Relaxed surfaces of ZrSc2Ni2 (C2/m)

Miller indices refer to the conventional cell with roughly a = 12.6 Å, b = 3.3 Å, c = 9.1 Å, beta = 106.5°. A slab's termination, or an adsorbate's site, needn't be the most stable one. Unless it was free, the lattice is the bulk crystal's, which may come from another functional.

A (001) slab (8 Ni, 8 Sc and 4 Zr atoms, net moment 1.8 μB), relaxed in r2SCAN:
20
Lattice="3.2759 0 0 -1.6379 6.4379 0 0 0 30.08" pbc="T T F"
Sc 1.638 5.496 7.617
Sc 1.638 2.152 7.862
Ni 0 3.86 8.831
Ni 1.638 0.003 9.367
Zr 0 1.722 10.686
Zr 1.638 4.73 10.76
Ni 1.638 0.026 11.983
Ni 1.638 2.593 12.602
Sc 0 4.345 13.593
Sc 0 0.924 13.916
Sc 1.638 2.893 16.164
Sc 0 5.909 16.487
Ni 0 1.223 17.478
Ni 0 3.791 18.097
Zr 1.638 5.525 19.32
Zr 1.638 2.095 19.394
Ni 0 3.814 20.713
Ni 0 6.395 21.249
Sc 0 1.664 22.218
Sc 1.638 4.758 22.463
